Relaxed surfaces of TbNdAlGaO6 (P-1)

Miller indices refer to the conventional cell with roughly a = 5.3 Å, b = 5.4 Å, c = 7.5 Å, alpha = 90.0°, beta = 90.0°, gamma = 90.1°. A slab's termination, or an adsorbate's site, needn't be the most stable one. Unless it was free, the lattice is the bulk crystal's, which may come from another functional.

A (-112) slab (8 Al, 8 Ga, 8 Nd, 48 O and 8 Tb atoms), relaxed in r2SCAN:
80
Lattice="7.5586 0 0 -0.1544 10.7241 0 0 0 25.8038" pbc="T T F"
O 1.954 0.359 7.941
O 5.841 2.251 7.86
O 5.379 7.641 7.922
O 1.97 5.773 7.973
O -0.135 9.473 8.52
Tb 0.024 1.175 8.766
Nd 3.838 1.313 8.764
Nd 7.36 6.742 8.809
O 3.659 3.699 8.903
Ga 5.664 3.813 8.898
O -0.058 4.375 8.879
Al 1.854 4.278 8.953
Tb 3.584 6.843 8.986
Ga 5.572 9.192 8.964
Al 1.653 9.593 8.98
O 3.572 9.387 9.105
O 1.607 7.894 9.827
O 5.852 0.213 9.929
O 1.502 2.552 9.871
O 5.298 5.573 9.926
O 5.778 2.894 10.576
O 2.086 5.115 10.554
O 5.889 8.223 10.563
O 1.42 10.482 10.555
O 3.749 1.385 11.141
Tb 3.838 3.882 11.385
Nd 0.102 3.959 11.484
Al 5.549 6.684 11.533
Ga 1.766 6.757 11.54
O 3.684 7.118 11.513
Al 5.593 1.326 11.557
Ga 1.843 1.382 11.569
O 7.414 6.32 11.572
Nd 3.434 9.475 11.608
Tb 7.251 9.542 11.753
O 7.462 1.326 11.914
O 5.191 5.182 12.634
O 1.434 8.354 12.646
O 5.301 10.484 12.581
O 2.112 2.99 12.653
O 2.201 0.22 13.17
O 5.28 2.412 13.151
O 1.936 5.642 13.223
O 5.803 7.772 13.158
O 7.489 4.076 13.89
Tb -0.013 6.584 14.051
Ga 5.55 4.02 14.234
Al 1.799 4.076 14.247
Nd 3.804 6.651 14.196
O 7.383 9.806 14.232
Nd 7.29 1.443 14.32
O 3.554 9.008 14.29
Al 1.689 9.442 14.271
Ga 5.472 9.369 14.264
Tb 3.555 1.52 14.419
O 3.643 4.017 14.663
O 5.306 0.287 15.25
O 1.614 2.508 15.228
O 5.818 5.644 15.249
O 1.349 7.903 15.241
O 5.89 2.85 15.933
O 1.54 5.189 15.875
O 1.94 10.553 15.878
O 5.631 8.232 15.977
O 3.666 6.739 16.699
Al 5.585 6.533 16.824
Ga 1.666 6.934 16.84
Tb 3.654 9.283 16.818
O 7.45 1.027 16.924
Al 5.538 1.124 16.851
Ga 1.728 1.589 16.906
O 3.733 1.703 16.9
Nd 3.554 4.089 17.04
Tb 7.368 4.227 17.038
Nd -0.122 9.384 16.995
O 7.373 6.653 17.284
O 5.267 10.353 17.831
O 1.551 3.151 17.944
O 5.438 5.043 17.863
O 1.858 8.485 17.882

A (112) slab (8 Al, 8 Ga, 8 Nd, 48 O and 8 Tb atoms), relaxed in r2SCAN:
80
Lattice="7.6137 0 0 -0.1639 10.6775 0 0 0 26.0191" pbc="T T F"
O 5.735 3.015 8.036
O 1.704 4.894 8.006
O 1.855 10.22 8.006
O 5.686 8.377 8.072
O 3.855 6.497 8.655
Nd 3.83 4.067 8.78
O 3.998 1.036 8.981
Ga 2.014 1.102 9.016
Tb 7.539 4.024 8.967
Ga 1.969 6.46 9.03
Nd 0.045 9.204 9.006
Tb 3.889 9.371 9.017
Al 5.776 1.544 9.094
O 0.12 1.681 9.052
Al 5.616 6.883 9.101
O -0.056 6.721 9.254
O 5.604 5.154 9.955
O 2.136 8.201 9.993
O 5.906 10.531 9.958
O 2.351 2.813 10.132
O 5.327 7.842 10.59
O 1.82 0.19 10.685
O 5.533 2.402 10.679
O 2.09 5.527 10.679
O 0.098 3.923 11.259
Nd 0.019 1.428 11.558
Tb 3.679 1.436 11.589
O 0.017 8.91 11.576
Ga 5.693 9.373 11.646
Al 1.963 3.983 11.672
Ga 5.785 4.036 11.669
Tb 0.238 6.61 11.7
Al 1.867 9.311 11.659
O 3.738 9.776 11.678
Nd 3.9 6.537 11.82
O 3.84 4.056 12.087
O 1.795 2.447 12.722
O 6.051 5.657 12.724
O 2.127 7.784 12.709
O 6.206 0.16 12.867
O 1.575 5.176 13.152
O 5.987 2.889 13.297
O 5.491 8.229 13.311
O 1.567 10.356 13.295
O 3.942 1.279 13.932
Nd 3.717 9.476 14.199
Ga 1.997 1.299 14.35
Al 5.819 1.352 14.348
O 3.88 6.237 14.341
Tb 7.38 9.403 14.319
Tb 4.103 3.899 14.43
Ga 1.925 6.641 14.373
Al 5.75 6.702 14.36
O -0.013 7.103 14.443
Nd 0.149 3.907 14.461
O 0.07 1.413 14.76
O 2.249 2.933 15.34
O 5.962 5.146 15.334
O 5.528 10.486 15.341
O 2.291 8.171 15.429
O 5.43 2.523 15.888
O 5.482 7.812 16.026
O 2.177 0.181 16.064
O 1.712 5.482 16.061
O 0.06 9.292 16.765
Al 2.006 3.792 16.925
Al 2.002 9.13 16.918
O 0.048 3.655 16.967
Ga 5.767 4.234 17.003
O 3.784 4.3 17.038
Tb 3.728 6.642 17.002
Nd -0.041 6.809 17.013
Ga 5.649 9.553 16.989
Tb 0.242 1.312 17.052
Nd 3.952 1.269 17.239
O 3.763 9.516 17.364
O 1.932 7.637 17.947
O 6.078 0.442 18.013
O 2.046 2.321 17.983
O 5.763 5.793 18.013

A (11-2) slab (8 Al, 8 Ga, 8 Nd, 48 O and 8 Tb atoms), relaxed in r2SCAN:
80
Lattice="7.6137 0 0 0.1667 10.6945 0 0 0 25.8977" pbc="T T F"
O 5.828 4.929 7.95
O 5.913 10.308 7.899
O 1.979 3.081 8.03
O 1.871 8.432 8.03
O 3.917 6.881 8.618
Nd 3.985 9.301 8.72
O 3.917 1.658 8.943
Tb 7.715 9.349 8.912
O 0.21 1.001 8.977
Ga 5.779 1.148 8.979
Al 2.012 1.593 9.025
Tb 4.019 3.988 8.971
Nd 0.202 4.16 8.954
Ga 5.771 6.49 8.997
Al 2.114 6.928 9.036
O 0.191 6.654 9.196
O 2.287 5.21 9.886
O 5.749 8.258 9.943
O 6.082 2.859 9.971
O 2.513 10.606 10.024
O 5.473 5.442 10.54
O 5.523 0.213 10.637
O 1.824 2.437 10.615
O 2.241 7.78 10.617
O 0.19 9.438 11.207
Tb 3.697 1.237 11.535
Nd 7.609 1.235 11.49
O 0.108 4.459 11.55
O 3.968 3.558 11.609
Al 5.845 3.986 11.584
Ga 2.032 4.052 11.608
Al 5.948 9.334 11.603
Ga 2.131 9.39 11.622
Tb 0.398 6.755 11.674
Nd 4.087 6.818 11.747
O 4.076 9.302 12.015
O 6.208 7.753 12.599
O 1.787 0.28 12.714
O 6.201 2.56 12.743
O 2.313 5.612 12.717
O 5.631 5.084 13.18
O 1.743 8.137 13.154
O 6.157 10.417 13.183
O 1.736 2.943 13.299
O 3.868 1.394 13.883
Nd 3.857 3.879 14.15
Tb 7.546 3.942 14.224
Ga 5.813 1.306 14.276
Al 1.996 1.362 14.295
O 0.222 6.238 14.348
Ga 5.912 6.644 14.29
Al 2.1 6.71 14.314
O 3.976 7.138 14.289
Nd 0.335 9.461 14.408
Tb 4.248 9.46 14.363
O 0.14 1.258 14.69
O 5.703 2.917 15.281
O 6.121 8.26 15.283
O 2.421 10.484 15.261
O 2.472 5.255 15.358
O 5.432 0.091 15.874
O 1.862 7.837 15.926
O 2.195 2.438 15.954
O 5.658 5.487 16.012
O 0.14 4.042 16.701
Al 5.83 3.768 16.862
Ga 2.173 4.206 16.901
Nd 0.128 6.536 16.943
Tb 3.926 6.708 16.927
Al 5.933 9.104 16.873
Ga 2.165 9.549 16.919
O 7.734 9.695 16.921
Tb 0.23 1.348 16.985
O 4.028 9.039 16.955
Nd 3.959 1.395 17.177
O 4.027 3.816 17.279
O 6.073 2.264 17.867
O 2.117 5.767 17.948
O 5.966 7.615 17.868
O 2.031 0.389 17.999

A (010) slab (4 Al, 4 Ga, 4 Nd, 24 O and 4 Tb atoms), relaxed in r2SCAN with the first 16 atoms held:
40
Lattice="5.3053 0 0 -0.0076 7.5554 0 0 0 25.975" pbc="T T F"
Nd 2.535 1.878 11.365
O 0.334 5.694 11.458
Ga 5.242 3.768 11.613
Al 5.239 7.545 11.613
O 4.846 1.841 11.768
Nd 2.645 5.657 11.861
O 1.434 0.293 12.739
O 1.478 3.449 12.793
O 4.102 4.115 13.226
O 4.157 7.191 13.182
Tb 5.293 1.875 14.047
Al 2.57 3.764 14.324
O 2.095 5.617 14.259
Ga 2.566 7.542 14.324
O 3.046 1.912 14.389
Tb 5.152 5.654 14.601
O 4.306 3.917 8.022
O 4.357 7.427 7.967
Tb 5.11 1.902 8.663
O 2.162 5.608 8.774
O 2.868 1.931 8.874
Ga 2.743 7.46 8.94
Al 2.762 3.847 8.984
Tb 5.242 5.66 9.084
O 1.097 3.459 9.924
O 1.066 0.321 9.975
O 3.675 4.024 10.539
O 3.733 7.291 10.564
O 1.028 3.429 15.343
O 0.965 0.314 15.364
O 3.671 4.086 15.938
O 3.701 7.243 15.989
Al 0.039 0.069 16.898
Nd 2.499 1.875 16.868
Ga 0.02 3.668 16.941
O 0.151 5.703 16.949
O 4.795 1.821 17.173
Nd 2.457 5.67 17.408
O 1.5 0.108 17.975
O 1.54 3.658 18.043

A (-112) slab (12 Al, 12 Ga, 12 Nd, 72 O and 12 Tb atoms), relaxed in r2SCAN with the first 48 atoms held:
120
Lattice="7.5586 0 0 -0.1544 10.7241 0 0 0 33.4536" pbc="T T F"
O 1.607 7.79 13.742
O 6 0.272 13.819
O 1.475 2.498 13.812
O 5.271 5.636 13.825
O 5.797 2.934 14.349
O 2.133 5.089 14.266
O 5.929 8.227 14.279
O 1.404 10.452 14.272
O 3.779 1.362 14.968
Tb 3.85 3.859 15.216
Nd 0.137 3.937 15.294
Ga 1.848 1.35 15.386
Al 5.627 1.35 15.386
O 7.409 6.288 15.412
Ga 1.771 6.713 15.386
Al 5.55 6.713 15.386
O 3.691 7.137 15.36
Nd 3.404 9.488 15.479
Tb 7.25 9.566 15.556
O 7.475 1.339 15.804
O 5.303 10.491 16.423
O 2.137 2.973 16.5
O 5.171 5.199 16.493
O 1.408 8.337 16.506
O 5.829 7.79 16.948
O 2.221 0.203 16.96
O 5.255 2.429 16.954
O 1.934 5.635 17.03
O 7.475 4.063 17.65
Tb -0.012 6.56 17.898
Nd 3.833 6.638 17.975
O 7.387 9.838 18.042
Al 1.765 4.051 18.067
Ga 5.544 4.051 18.067
O 3.547 8.989 18.093
Al 1.688 9.414 18.067
Ga 5.467 9.414 18.067
Tb 3.542 1.543 18.237
Nd 7.255 1.465 18.16
O 3.613 4.04 18.485
O 1.595 2.468 19.105
O 5.259 0.313 19.187
O 5.833 5.674 19.181
O 1.308 7.9 19.175
O 5.917 2.904 19.642
O 1.392 5.13 19.635
O 1.967 10.491 19.629
O 5.63 8.336 19.712
O 1.995 10.261 9.001
O 5.835 3.075 9.117
O 1.684 4.927 9.066
O 5.663 8.378 9.081
O 3.728 6.765 9.651
Tb 3.736 9.19 9.909
Nd -0.01 9.33 9.901
O 7.527 0.993 10.032
Ga 1.97 1.104 10.032
O 3.807 1.667 10.008
Nd 3.666 4.035 9.957
Al 5.727 1.574 10.087
Tb 7.448 4.137 10.139
Ga 1.879 6.485 10.098
Al 5.513 6.887 10.119
O 7.436 6.683 10.243
O 5.468 5.195 10.983
O 5.217 10.571 11.013
O 1.599 2.862 11.086
O 2.012 8.226 11.087
O 2.085 0.191 11.71
O 5.962 2.407 11.69
O 2.198 5.519 11.693
O 5.274 7.777 11.691
O -0.099 9.4 12.269
Tb 0.152 1.174 12.533
Nd 3.978 1.246 12.605
O -0.013 4.423 12.649
O 3.718 3.604 12.696
Al 1.865 3.989 12.673
Ga 5.625 4.042 12.69
Nd 7.295 6.775 12.744
Al 1.742 9.356 12.7
Ga 5.553 9.395 12.718
Tb 3.549 6.837 12.895
O 3.61 9.357 13.07
O 3.627 6.769 20.383
Tb 3.689 9.289 20.558
Ga 1.685 6.731 20.736
Nd -0.058 9.351 20.71
O 7.405 0.979 20.805
Ga 1.767 1.36 20.763
Al 5.527 1.413 20.781
O 3.674 1.798 20.757
Nd 3.414 4.156 20.849
Al 5.496 6.77 20.754
Tb 7.24 4.228 20.92
O 7.336 6.726 21.184
O 5.307 5.211 21.743
O 1.431 2.995 21.764
O 1.964 8.349 21.763
O 5.04 10.607 21.76
O 5.793 2.54 22.368
O 2.021 5.555 22.44
O 5.226 7.9 22.367
O 1.924 0.207 22.47
O 7.36 9.443 23.21
Tb 7.503 1.265 23.315
Al 1.725 9.239 23.335
O 3.585 3.735 23.446
Al 1.665 3.828 23.367
Ga 5.422 4.298 23.422
O 7.423 4.409 23.422
Ga 5.359 9.641 23.356
Nd 3.726 1.367 23.497
Tb 3.501 6.936 23.544
Nd 7.248 6.796 23.552
O 3.51 9.361 23.802
O 1.557 2.327 24.337
O 5.708 0.475 24.387
O 1.575 7.749 24.373
O 5.242 5.866 24.453
